Relaxed surfaces of Nb2Co4P3 (P-62m)

Miller indices refer to the conventional cell with roughly a = 11.9 Å, c = 3.6 Å. A slab's termination, or an adsorbate's site, needn't be the most stable one. Unless it was free, the lattice is the bulk crystal's, which may come from another functional.

A (10-10) slab with Co8P6 beyond the crystal's formula (Co32Nb12P24, net moment 14.3 μB), relaxed in r2SCAN:
68
Lattice="3.575 0 0 0 11.8423 0 0 0 34.9716" pbc="T T F"
P 1.788 6.721 7.525
Co 1.788 4.606 7.67
Co 0 6.05 8.586
P 0 3.801 8.656
Co 1.788 2.527 8.935
P 1.788 9.788 9.288
Co 1.788 7.628 9.456
Co 0 9.164 10.36
P 0 6.994 10.53
P 1.788 1.121 10.576
Co 0 2.586 10.578
Nb 1.788 4.829 10.552
Co 1.788 10.763 11.2
Co 1.788 2.65 12.342
Co 0 5.926 12.313
Nb 0 0.669 12.367
P 0 3.854 12.363
Nb 1.788 8.018 12.357
P 0 10.058 12.353
Co 1.788 10.924 13.74
P 1.788 1.231 14.142
P 0 6.949 14.128
Co 0 2.61 14.192
Nb 1.788 4.872 14.156
Co 0 9.168 14.307
Co 1.788 7.543 15.162
P 1.788 9.789 15.55
Nb 0 0 15.794
Co 1.788 2.291 16.019
P 0 3.84 15.959
Co 0 5.98 16.133
Nb 0 8.541 16.91
Co 1.788 4.563 17.316
P 1.788 6.727 17.292
P 1.788 0.806 17.679
Co 1.788 10.484 17.655
Nb 0 2.62 18.062
Co 0 0.059 18.839
Co 1.788 8.213 18.952
P 0 9.761 19.013
Nb 0 5.921 19.178
P 1.788 3.867 19.422
Co 1.788 1.622 19.81
Co 0 3.246 20.665
P 0 1.028 20.843
P 1.788 7.152 20.829
Co 0 8.531 20.779
Nb 1.788 10.793 20.815
Co 1.788 5.002 21.232
Nb 1.788 2.097 22.615
P 0 4.137 22.619
Nb 0 6.59 22.604
Co 1.788 8.571 22.63
P 0 9.775 22.609
Co 0 0.004 22.658
Co 1.788 4.842 23.772
P 0 1.073 24.442
P 1.788 7.043 24.395
Co 0 8.507 24.394
Nb 1.788 10.75 24.419
Co 0 3.243 24.611
Co 1.788 1.707 25.515
P 1.788 3.867 25.684
Co 1.788 8.448 26.036
P 0 9.722 26.315
Co 0 0.129 26.385
Co 1.788 10.527 27.302
P 1.788 0.799 27.447

A (10-10) slab with Co6P10 beyond the crystal's formula (Co46Nb20P40, net moment 17.9 μB), relaxed in r2SCAN:
106
Lattice="7.1501 0 0 0 11.8423 0 0 0 31.7004" pbc="T T F"
P 3.575 1.118 7.448
P 0 1.262 7.535
Co 3.575 3.31 7.765
Co 1.805 1.668 8.467
Co 5.345 1.668 8.467
P 1.824 3.972 8.885
P 5.326 3.972 8.885
P 0 9.89 9.293
P 3.575 9.874 9.293
Co 0 0.154 9.441
Co 3.575 0.136 9.466
Nb 0 2.741 10.02
Nb 3.575 2.654 10.185
P 1.773 0.833 10.552
P 5.377 0.833 10.552
Co 1.782 10.538 10.593
Co 5.368 10.538 10.593
P 1.785 6.646 10.96
P 5.365 6.646 10.96
Co 1.8 4.517 11.112
Co 5.35 4.517 11.112
Nb 0 8.479 11.194
Nb 3.575 8.49 11.202
Co 0 5.976 12.125
Co 3.575 5.996 12.12
Co 1.761 2.228 12.209
Co 5.389 2.228 12.209
P 0 3.789 12.24
P 3.575 3.836 12.303
Nb 0 11.815 12.492
Nb 3.575 11.817 12.478
P 1.788 9.755 12.624
P 5.362 9.755 12.624
Co 1.785 7.525 13.034
Co 5.365 7.525 13.034
Co 0 9.161 13.858
Co 3.575 9.159 13.862
Co 0 2.571 14.017
Co 3.575 2.56 14.015
Nb 1.776 4.849 14.044
Nb 5.374 4.849 14.044
P 1.787 1.185 14.09
P 5.363 1.185 14.09
P 3.575 6.949 14.08
P 0 6.95 14.077
Co 1.787 10.846 14.533
Co 5.363 10.846 14.533
Nb 0 0.612 15.85
Nb 3.575 0.611 15.85
Co 1.785 2.626 15.85
Co 5.365 2.626 15.85
P 0 3.82 15.85
P 3.575 3.817 15.85
Co 0 5.896 15.85
Co 3.575 5.89 15.85
Nb 1.787 7.99 15.85
Nb 5.363 7.99 15.85
P 0 10.033 15.85
P 3.575 10.032 15.85
Co 1.787 10.846 17.167
Co 5.363 10.846 17.167
P 1.787 1.185 17.611
P 5.363 1.185 17.611
P 3.575 6.949 17.621
P 0 6.95 17.623
Co 0 2.571 17.683
Co 3.575 2.56 17.685
Nb 1.776 4.849 17.656
Nb 5.374 4.849 17.656
Co 0 9.161 17.843
Co 3.575 9.159 17.838
Co 1.785 7.525 18.667
Co 5.365 7.525 18.667
P 1.788 9.755 19.076
P 5.362 9.755 19.076
Nb 0 11.815 19.208
Nb 3.575 11.817 19.223
P 3.575 3.836 19.397
Co 1.761 2.228 19.491
Co 5.389 2.228 19.491
P 0 3.789 19.46
Co 0 5.976 19.575
Co 3.575 5.996 19.58
Nb 0 8.479 20.506
Nb 3.575 8.49 20.499
Co 1.8 4.517 20.589
Co 5.35 4.517 20.589
P 1.785 6.646 20.74
P 5.365 6.646 20.74
P 1.773 0.833 21.148
P 5.377 0.833 21.148
Co 1.782 10.538 21.107
Co 5.368 10.538 21.107
Nb 3.575 2.654 21.515
Nb 0 2.741 21.681
Co 3.575 0.136 22.234
Co 0 0.154 22.259
P 0 9.89 22.407
P 3.575 9.874 22.408
P 1.824 3.972 22.815
P 5.326 3.972 22.815
Co 1.805 1.668 23.233
Co 5.345 1.668 23.233
Co 3.575 3.31 23.935
P 0 1.262 24.165
P 3.575 1.118 24.252

A (10-10) slab with P4 beyond the crystal's formula (Co16Nb8P16, net moment 7.5 μB), relaxed in r2SCAN:
40
Lattice="3.575 0 0 0 11.8423 0 0 0 28.0995" pbc="T T F"
P 0 10.294 7.764
Co 1.788 10.654 8.888
P 1.788 0.925 8.989
P 1.788 6.625 9.207
Nb 0 8.505 9.387
Co 0 5.936 10.274
P 0 3.758 10.366
Co 1.788 2.426 10.479
Nb 0 0.016 10.717
P 1.788 9.737 10.852
Co 1.788 7.495 11.234
Co 0 9.113 12.059
Co 0 2.555 12.232
Nb 1.788 4.782 12.184
P 1.788 1.199 12.293
P 0 6.897 12.264
Co 1.788 10.82 12.745
Nb 0 0.592 14.05
Co 1.788 2.604 14.05
P 0 3.809 14.05
Co 0 5.871 14.05
Nb 1.788 7.975 14.05
P 0 10.007 14.05
Co 1.788 10.82 15.354
P 1.788 1.199 15.806
P 0 6.897 15.836
Co 0 2.555 15.868
Nb 1.788 4.782 15.915
Co 0 9.113 16.04
Co 1.788 7.495 16.865
P 1.788 9.737 17.248
Nb 0 0.016 17.383
Co 1.788 2.426 17.621
P 0 3.758 17.734
Co 0 5.936 17.825
Nb 0 8.505 18.713
P 1.788 6.625 18.893
P 1.788 0.925 19.11
Co 1.788 10.654 19.212
P 0 10.294 20.335

A (10-10) slab with Co4P5 beyond the crystal's formula (Co32Nb14P26, net moment 16.8 μB), relaxed in r2SCAN:
72
Lattice="3.575 0 0 0 11.8423 0 0 0 35.2914" pbc="T T F"
Co 1.788 8.83 7.641
P 0 9.879 7.606
P 0 4.758 7.734
Co 1.788 5.072 8.772
P 0 1.011 9.131
P 1.788 7.17 9.083
Co 0 8.437 9.311
Co 0 3.317 9.351
Nb 1.788 10.725 9.398
Co 1.788 1.579 10.162
P 1.788 3.845 10.553
Nb 0 5.936 10.849
P 0 9.716 11.044
Co 1.788 8.203 11.053
Co 0 0.042 11.194
Nb 0 2.583 11.92
P 1.788 0.787 12.323
Co 1.788 10.462 12.369
Co 1.788 4.525 12.669
P 1.788 6.695 12.692
Nb 0 8.51 13.117
Co 0 5.944 13.841
Co 1.788 2.255 13.978
P 0 3.801 14.037
Nb 0 11.807 14.231
P 1.788 9.766 14.48
Co 1.788 7.504 14.826
Co 0 9.131 15.701
Co 0 2.572 15.8
Nb 1.788 4.842 15.838
P 1.788 1.196 15.872
P 0 6.913 15.85
Co 1.788 10.867 16.338
Nb 0 0.629 17.646
Co 1.788 2.629 17.646
P 0 3.809 17.646
Co 0 5.879 17.646
Nb 1.788 7.956 17.646
P 0 10.039 17.646
Co 1.788 10.867 18.954
P 1.788 1.196 19.419
P 0 6.913 19.441
Co 0 2.572 19.491
Nb 1.788 4.842 19.453
Co 0 9.131 19.59
Co 1.788 7.504 20.465
P 1.788 9.766 20.811
Nb 0 11.807 21.06
Co 1.788 2.255 21.314
P 0 3.801 21.255
Co 0 5.944 21.45
Nb 0 8.51 22.174
Co 1.788 4.525 22.623
P 1.788 6.695 22.6
Co 1.788 10.462 22.923
P 1.788 0.787 22.968
Nb 0 2.583 23.372
Co 0 0.042 24.098
Co 1.788 8.203 24.239
P 0 9.716 24.247
Nb 0 5.936 24.442
P 1.788 3.845 24.738
Co 1.788 1.579 25.129
Co 0 3.317 25.94
Nb 1.788 10.725 25.893
Co 0 8.437 25.98
P 0 1.011 26.161
P 1.788 7.17 26.209
Co 1.788 5.072 26.519
P 0 4.758 27.557
Co 1.788 8.83 27.65
P 0 9.879 27.685

A (21-31) slab with H added as an adsorbate (Co48HNb24P36, net moment 36.4 μB), relaxed in r2SCAN with the first 61 atoms held:
109
Lattice="12.3701 0 0 -3.6021 13.3562 0 0 0 23.0499" pbc="T T F"
P 9.088 10.314 6.144
P 11.214 3.538 6.325
P 8.139 5.406 6.469
Nb 9.076 7.761 6.515
Co -1.306 9.472 6.587
P 7.48 0.563 6.934
P -0.915 7.285 7.029
Nb 11.822 1.263 7.077
Co 1.063 3.939 7.077
Co 8.079 11.96 7.241
Nb 8.846 2.929 7.279
Co 10.337 5.378 7.283
Co 6.706 7.112 7.317
Co 7.346 9.527 7.274
Co 9.582 0.085 7.506
Co 6.346 4.493 7.478
Nb 1.705 12.73 7.648
P -0.039 10.873 7.695
Co 6.003 1.976 7.754
Co 4.03 11.813 7.757
Co 2.855 6.24 7.927
P 6.055 11.132 7.875
Co 2.14 10.159 8.034
Co 1.979 1.547 8.136
P 5.017 6.134 8.209
Nb 4.69 8.91 8.209
Nb 3.623 3.869 8.416
P -2.76 13.004 8.414
Co -0.007 8.681 8.463
Co 11.336 3.478 8.589
P 4.054 1.239 8.691
Nb 0.59 5.867 8.758
P 2.107 8.148 8.826
P 8.107 8.165 8.768
Nb -2.569 10.299 8.782
P 10.206 1.568 8.952
Co 10.186 7.409 8.954
Co -0.755 12.579 8.966
P 7.074 3.253 9.126
Nb 8.132 5.604 9.073
P 1.074 3.198 9.154
P 10.462 5.154 9.613
P 2.839 11.623 9.582
Nb 7.735 0.664 9.658
Co -0.009 1.425 9.68
Co 7.086 9.811 9.74
Nb 7.285 12.539 9.662
Co 6.275 7.377 9.822
Co 9.152 3.205 9.904
Co 5.7 4.878 9.943
Co 5.241 2.357 10.091
Co 4.914 11.238 10.076
Nb 0.583 10.56 10.239
Co 3.039 9.502 10.322
Co 1.418 13.165 10.309
P -1.131 8.639 10.394
Co 2.066 4.385 10.534
Nb 3.58 6.673 10.606
Co 1.024 7.948 10.665
P 5.087 8.954 10.671
Co -2.63 12.648 10.718
Nb 2.605 1.661 10.935
P 4.087 3.958 11.04
Co -1.111 6.493 11.121
Co 10.266 1.261 11.151
P 8.455 10.787 11.164
P -0.557 12.419 11.284
Nb -0.5 3.7 11.395
P 7.006 5.956 11.372
Nb 8.73 8.016 11.408
P 1.013 5.961 11.469
Co 9.154 5.174 11.615
Co -1.878 10.326 11.621
P 5.521 12.712 11.607
P 0.052 1.007 11.732
Nb 7.021 3.419 11.684
P 6.038 1.061 11.893
Nb 3.038 11.781 12.113
Co 7.705 12.571 12.243
P 9.348 2.933 12.274
Co 6.004 7.621 12.419
P 1.853 9.458 12.362
Nb 6.174 10.374 12.382
Co 8.148 1.044 12.489
Co 5.225 5.15 12.474
Co 3.924 8.927 12.559
Co 4.248 0.109 12.738
Co 4.687 2.67 12.65
Nb -0.399 8.361 12.833
Co 1.97 7.266 12.911
Co 0.295 11.042 12.893
Nb 2.426 4.362 12.995
Co 1.026 2.141 13.201
P 4.024 6.751 13.233
Co 0.024 5.74 13.348
P 10.328 6.431 13.257
Nb -2.165 12.804 13.324
Co 8.579 10.605 13.521
H 1.44 12.159 13.486
P 3.023 1.683 13.63
Nb 7.905 6.237 13.627
Nb 10.976 1.517 13.706
Co 10.322 4.262 13.656
Co 9.571 8.42 13.807
P 7.39 8.666 13.807
Co 5.669 12.556 13.809
P -1.57 10.335 13.922
P 0.004 3.732 14.174
P 7.821 12.523 14.484

A (21-31) slab with H added as an adsorbate (Co48HNb24P36, net moment 36.7 μB), relaxed in r2SCAN with the first 61 atoms held:
109
Lattice="12.3701 0 0 -3.6021 13.3562 0 0 0 23.0499" pbc="T T F"
P 9.088 10.314 6.144
P 11.214 3.538 6.325
P 8.139 5.406 6.469
Nb 9.076 7.761 6.515
Co -1.306 9.472 6.587
P 7.48 0.563 6.934
P -0.915 7.285 7.029
Nb 11.822 1.263 7.077
Co 1.063 3.939 7.077
Co 8.079 11.96 7.241
Nb 8.846 2.929 7.279
Co 10.337 5.378 7.283
Co 6.706 7.112 7.317
Co 7.346 9.527 7.274
Co 9.582 0.085 7.506
Co 6.346 4.493 7.478
Nb 1.705 12.73 7.648
P -0.039 10.873 7.695
Co 6.003 1.976 7.754
Co 4.03 11.813 7.757
Co 2.855 6.24 7.927
P 6.055 11.132 7.875
Co 2.14 10.159 8.034
Co 1.979 1.547 8.136
P 5.017 6.134 8.209
Nb 4.69 8.91 8.209
Nb 3.623 3.869 8.416
P -2.76 13.004 8.414
Co -0.007 8.681 8.463
Co 11.336 3.478 8.589
P 4.054 1.239 8.691
Nb 0.59 5.867 8.758
P 2.107 8.148 8.826
P 8.107 8.165 8.768
Nb -2.569 10.299 8.782
P 10.206 1.568 8.952
Co 10.186 7.409 8.954
Co -0.755 12.579 8.966
P 7.074 3.253 9.126
Nb 8.132 5.604 9.073
P 1.074 3.198 9.154
P 10.462 5.154 9.613
P 2.839 11.623 9.582
Nb 7.735 0.664 9.658
Co -0.009 1.425 9.68
Co 7.086 9.811 9.74
Nb 7.285 12.539 9.662
Co 6.275 7.377 9.822
Co 9.152 3.205 9.904
Co 5.7 4.878 9.943
Co 5.241 2.357 10.091
Co 4.914 11.238 10.076
Nb 0.583 10.56 10.239
Co 3.039 9.502 10.322
Co 1.418 13.165 10.309
P -1.131 8.639 10.394
Co 2.066 4.385 10.534
Nb 3.58 6.673 10.606
Co 1.024 7.948 10.665
P 5.087 8.954 10.671
Co -2.63 12.648 10.718
Nb 2.591 1.684 10.926
P 4.088 3.955 11.043
Co -1.111 6.49 11.124
Co 10.271 1.268 11.154
P 8.461 10.79 11.15
P -0.556 12.435 11.275
Nb -0.499 3.7 11.397
P 7.001 5.957 11.372
Nb 8.719 8.017 11.401
P 1.015 5.961 11.471
Co 9.152 5.171 11.616
Co -1.891 10.311 11.611
P 5.542 12.729 11.597
P 0.06 1.009 11.733
Nb 7.014 3.413 11.687
P 6.038 1.036 11.917
Nb 3.121 11.754 12.101
Co 7.714 12.57 12.239
P 9.346 2.934 12.278
P 1.82 9.458 12.341
Co 5.98 7.631 12.398
Nb 6.172 10.381 12.378
Co 8.149 1.045 12.502
Co 5.226 5.151 12.473
Co 3.896 8.967 12.611
Co 4.242 0.112 12.711
Co 4.687 2.667 12.655
Nb -0.407 8.35 12.836
Co 1.982 7.272 12.901
Co 0.263 11.059 12.873
Nb 2.44 4.371 12.996
Co 1.038 2.141 13.207
P 4.031 6.753 13.249
Co 0.026 5.739 13.349
P 10.325 6.422 13.267
H 4.356 10.432 13.268
Nb -2.156 12.801 13.329
Co 8.559 10.596 13.523
P 3.032 1.656 13.642
Nb 7.896 6.226 13.619
Nb 10.989 1.521 13.71
Co 10.327 4.254 13.663
Co 9.566 8.41 13.803
P 7.387 8.648 13.799
Co 5.686 12.619 13.815
P -1.59 10.327 13.906
P 0.019 3.734 14.173
P 7.835 12.519 14.481

A (21-31) slab with H added as an adsorbate (Co48HNb24P36, net moment 36.9 μB), relaxed in r2SCAN with the first 67 atoms held:
109
Lattice="12.3701 0 0 -3.6021 13.3562 0 0 0 23.0499" pbc="T T F"
P 7.803 12.49 6.071
P 0.032 3.744 6.385
P -1.543 10.33 6.64
Co 9.601 8.392 6.701
P 7.422 8.675 6.748
Nb 11.007 1.517 6.799
Co 5.649 12.539 6.769
P 3.073 1.682 6.934
Co 10.344 4.283 6.893
Nb 7.957 6.251 6.901
Co 8.627 10.59 7.052
Co 0.055 5.744 7.226
Nb -2.141 12.809 7.199
Co 1.059 2.136 7.318
P 10.364 6.435 7.345
P 4.059 6.749 7.323
Nb 2.463 4.357 7.543
Co 1.999 7.274 7.644
Co 0.332 11.071 7.647
Nb -0.376 8.368 7.729
Co 4.269 0.135 7.87
Co 4.704 2.686 7.957
Co 3.957 8.937 7.986
Co 8.134 1.024 8.055
Co 5.253 5.149 8.102
Co 6.042 7.626 8.125
P 1.886 9.478 8.177
Nb 6.22 10.375 8.193
P 9.394 2.94 8.251
Co 7.727 12.562 8.299
Nb 3.132 11.781 8.466
P 0.041 1.006 8.768
P 6.041 1.06 8.796
Nb 7.099 3.412 8.849
Co 9.152 5.217 8.968
Co -1.788 10.387 8.956
P 5.571 12.731 8.97
P 1.074 5.956 9.096
Nb 8.768 8.106 9.14
Nb -0.443 3.674 9.164
P 7.074 5.973 9.154
P -0.581 12.403 9.231
Co 10.289 1.296 9.36
P 8.508 10.803 9.424
Co -1.048 6.486 9.487
Nb 2.546 1.711 9.626
P 4.051 4.001 9.556
Co -2.63 12.648 9.832
Nb 3.58 6.673 9.944
Co 1.024 7.948 9.884
P 5.087 8.954 9.879
Co 2.066 4.385 10.016
P -1.131 8.639 10.156
Co 3.039 9.502 10.228
Co 1.418 13.165 10.241
Nb 0.583 10.56 10.31
Co 5.241 2.357 10.459
Co 4.914 11.238 10.474
Co 9.152 3.205 10.646
Co 5.7 4.878 10.607
Co 6.275 7.377 10.728
Co 7.086 9.811 10.81
Nb 7.735 0.664 10.892
Co -0.009 1.425 10.87
P 10.462 5.154 10.937
Nb 7.285 12.539 10.888
P 2.839 11.623 10.968
P 1.073 3.225 11.433
P 7.056 3.262 11.391
P 10.225 1.58 11.54
Nb 8.13 5.626 11.518
Co -0.72 12.634 11.54
Co 10.168 7.47 11.615
Nb 0.43 5.998 11.712
P 2.13 8.106 11.84
P 8.079 8.158 11.771
Nb -2.578 10.372 11.77
P 4.061 1.23 11.916
Co 11.345 3.5 11.965
Nb 3.665 3.819 12.149
Co -0.002 8.7 12.084
P -2.747 13.026 12.127
P 5.001 6.128 12.328
Nb 4.69 8.916 12.344
Co 1.971 1.567 12.434
Co 2.146 10.159 12.517
Co 2.819 6.153 12.614
P 6.056 11.141 12.671
Co 6.016 1.988 12.794
P -0.038 10.904 12.849
Co 4.037 11.822 12.792
Nb 1.722 12.725 12.915
Co 9.587 0.112 13.016
Co 6.34 4.495 13.063
Nb 8.831 2.93 13.247
Co 6.672 7.124 13.243
Co 10.335 5.404 13.257
Co 7.347 9.535 13.268
Co 8.077 11.976 13.305
Nb 11.814 1.286 13.456
Co 1.028 3.958 13.479
P -0.939 7.323 13.539
P 7.494 0.577 13.613
H 2.522 4.827 13.638
Co -1.318 9.5 13.93
Nb 9.046 7.769 14.041
P 8.133 5.403 14.097
P 11.199 3.556 14.225
P 9.079 10.321 14.405

A (21-31) slab with CH3 added as an adsorbate (CCo48H3Nb24P36, net moment 36.8 μB), relaxed in r2SCAN with the first 61 atoms held:
112
Lattice="12.3701 0 0 -3.6021 13.3562 0 0 0 23.0499" pbc="T T F"
P 9.088 10.314 6.144
P 11.214 3.538 6.325
P 8.139 5.406 6.469
Nb 9.076 7.761 6.515
Co -1.306 9.472 6.587
P 7.48 0.563 6.934
P -0.915 7.285 7.029
Nb 11.822 1.263 7.077
Co 1.063 3.939 7.077
Co 8.079 11.96 7.241
Nb 8.846 2.929 7.279
Co 10.337 5.378 7.283
Co 6.706 7.112 7.317
Co 7.346 9.527 7.274
Co 9.582 0.085 7.506
Co 6.346 4.493 7.478
Nb 1.705 12.73 7.648
P -0.039 10.873 7.695
Co 6.003 1.976 7.754
Co 4.03 11.813 7.757
Co 2.855 6.24 7.927
P 6.055 11.132 7.875
Co 2.14 10.159 8.034
Co 1.979 1.547 8.136
P 5.017 6.134 8.209
Nb 4.69 8.91 8.209
Nb 3.623 3.869 8.416
P -2.76 13.004 8.414
Co -0.007 8.681 8.463
Co 11.336 3.478 8.589
P 4.054 1.239 8.691
Nb 0.59 5.867 8.758
P 2.107 8.148 8.826
P 8.107 8.165 8.768
Nb -2.569 10.299 8.782
P 10.206 1.568 8.952
Co 10.186 7.409 8.954
Co -0.755 12.579 8.966
P 7.074 3.253 9.126
Nb 8.132 5.604 9.073
P 1.074 3.198 9.154
P 10.462 5.154 9.613
P 2.839 11.623 9.582
Nb 7.735 0.664 9.658
Co -0.009 1.425 9.68
Co 7.086 9.811 9.74
Nb 7.285 12.539 9.662
Co 6.275 7.377 9.822
Co 9.152 3.205 9.904
Co 5.7 4.878 9.943
Co 5.241 2.357 10.091
Co 4.914 11.238 10.076
Nb 0.583 10.56 10.239
Co 3.039 9.502 10.322
Co 1.418 13.165 10.309
P -1.131 8.639 10.394
Co 2.066 4.385 10.534
Nb 3.58 6.673 10.606
Co 1.024 7.948 10.665
P 5.087 8.954 10.671
Co -2.63 12.648 10.718
Nb 2.583 1.679 10.924
P 4.088 3.955 11.045
Co -1.094 6.487 11.101
Co 10.269 1.265 11.157
P 8.461 10.78 11.15
P -0.558 12.431 11.279
Nb -0.531 3.7 11.416
P 7.017 5.961 11.39
Nb 8.744 8.053 11.386
P 1.023 5.961 11.471
Co 9.153 5.156 11.618
Co -1.859 10.351 11.586
P 5.538 12.71 11.607
P 0.051 0.999 11.735
Nb 7.012 3.405 11.675
P 6.034 1.037 11.922
Nb 3.113 11.78 12.092
Co 7.71 12.552 12.24
P 9.35 2.947 12.295
Co 6.023 7.603 12.421
P 1.871 9.476 12.373
Nb 6.181 10.351 12.385
Co 8.153 1.044 12.493
Co 5.235 5.143 12.47
Co 3.941 8.927 12.563
Co 4.231 0.116 12.715
Co 4.672 2.661 12.654
Nb -0.394 8.384 12.82
Co 1.97 7.262 12.92
Co 0.289 11.066 12.888
Nb 2.416 4.342 12.997
P 10.34 6.447 13.146
Co 1.006 2.143 13.208
P 4.04 6.75 13.225
Co 0.004 5.737 13.338
Nb -2.157 12.799 13.33
Co 8.595 10.539 13.481
P 3.01 1.66 13.644
Nb 10.958 1.484 13.708
Nb 7.995 6.067 13.728
Co 10.191 4.293 13.796
P 7.423 8.582 13.767
Co 5.661 12.535 13.804
Co 9.591 8.37 13.929
P -1.578 10.321 13.897
P -0.041 3.735 14.145
P 7.815 12.477 14.471
C 8.554 4.606 15.301
H 7.654 3.986 15.396
H 9.396 3.889 15.496
H 8.616 5.307 16.146

A (21-31) slab with CH3 added as an adsorbate (CCo48H3Nb24P36, net moment 36.1 μB), relaxed in r2SCAN with the first 61 atoms held:
112
Lattice="12.3701 0 0 -3.6021 13.3562 0 0 0 23.0499" pbc="T T F"
P 9.088 10.314 6.144
P 11.214 3.538 6.325
P 8.139 5.406 6.469
Nb 9.076 7.761 6.515
Co -1.306 9.472 6.587
P 7.48 0.563 6.934
P -0.915 7.285 7.029
Nb 11.822 1.263 7.077
Co 1.063 3.939 7.077
Co 8.079 11.96 7.241
Nb 8.846 2.929 7.279
Co 10.337 5.378 7.283
Co 6.706 7.112 7.317
Co 7.346 9.527 7.274
Co 9.582 0.085 7.506
Co 6.346 4.493 7.478
Nb 1.705 12.73 7.648
P -0.039 10.873 7.695
Co 6.003 1.976 7.754
Co 4.03 11.813 7.757
Co 2.855 6.24 7.927
P 6.055 11.132 7.875
Co 2.14 10.159 8.034
Co 1.979 1.547 8.136
P 5.017 6.134 8.209
Nb 4.69 8.91 8.209
Nb 3.623 3.869 8.416
P -2.76 13.004 8.414
Co -0.007 8.681 8.463
Co 11.336 3.478 8.589
P 4.054 1.239 8.691
Nb 0.59 5.867 8.758
P 2.107 8.148 8.826
P 8.107 8.165 8.768
Nb -2.569 10.299 8.782
P 10.206 1.568 8.952
Co 10.186 7.409 8.954
Co -0.755 12.579 8.966
P 7.074 3.253 9.126
Nb 8.132 5.604 9.073
P 1.074 3.198 9.154
P 10.462 5.154 9.613
P 2.839 11.623 9.582
Nb 7.735 0.664 9.658
Co -0.009 1.425 9.68
Co 7.086 9.811 9.74
Nb 7.285 12.539 9.662
Co 6.275 7.377 9.822
Co 9.152 3.205 9.904
Co 5.7 4.878 9.943
Co 5.241 2.357 10.091
Co 4.914 11.238 10.076
Nb 0.583 10.56 10.239
Co 3.039 9.502 10.322
Co 1.418 13.165 10.309
P -1.131 8.639 10.394
Co 2.066 4.385 10.534
Nb 3.58 6.673 10.606
Co 1.024 7.948 10.665
P 5.087 8.954 10.671
Co -2.63 12.648 10.718
Nb 2.583 1.681 10.932
P 4.086 3.954 11.043
Co -1.109 6.493 11.122
Co 10.28 1.277 11.151
P 8.45 10.792 11.162
P -0.561 12.426 11.281
Nb -0.501 3.705 11.398
P 7.006 5.953 11.371
Nb 8.728 8.017 11.414
P 1.015 5.96 11.471
P 5.542 12.733 11.542
Co 9.154 5.173 11.614
Co -1.884 10.329 11.602
P 0.057 1.005 11.734
Nb 7.017 3.413 11.69
P 6.025 1.045 11.912
Nb 3.166 11.807 12.206
Co 7.681 12.583 12.245
P 9.358 2.941 12.28
Co 6.006 7.615 12.42
P 1.863 9.469 12.365
Nb 6.187 10.369 12.385
Co 8.154 1.061 12.457
Co 5.228 5.145 12.475
Co 3.932 8.916 12.556
Co 4.22 0.124 12.707
Co 4.675 2.669 12.66
Nb -0.398 8.368 12.831
Co 1.969 7.264 12.916
Co 0.276 11.057 12.881
Nb 2.424 4.353 12.998
Co 1.011 2.133 13.221
P 4.023 6.742 13.234
P 10.331 6.435 13.255
Nb -2.154 12.803 13.32
Co 0.023 5.746 13.352
Co 8.591 10.614 13.51
Nb 7.909 6.229 13.624
Nb 10.981 1.491 13.715
P 3.015 1.661 13.655
Co 10.313 4.269 13.673
Co 5.478 12.451 13.707
Co 9.567 8.411 13.834
P 7.392 8.661 13.807
P -1.583 10.335 13.914
P -0.001 3.735 14.17
H 2.747 11.873 14.26
P 7.652 12.469 14.462
C 3.812 12.014 14.634
H 3.992 11.138 15.26
H 3.701 12.9 15.269
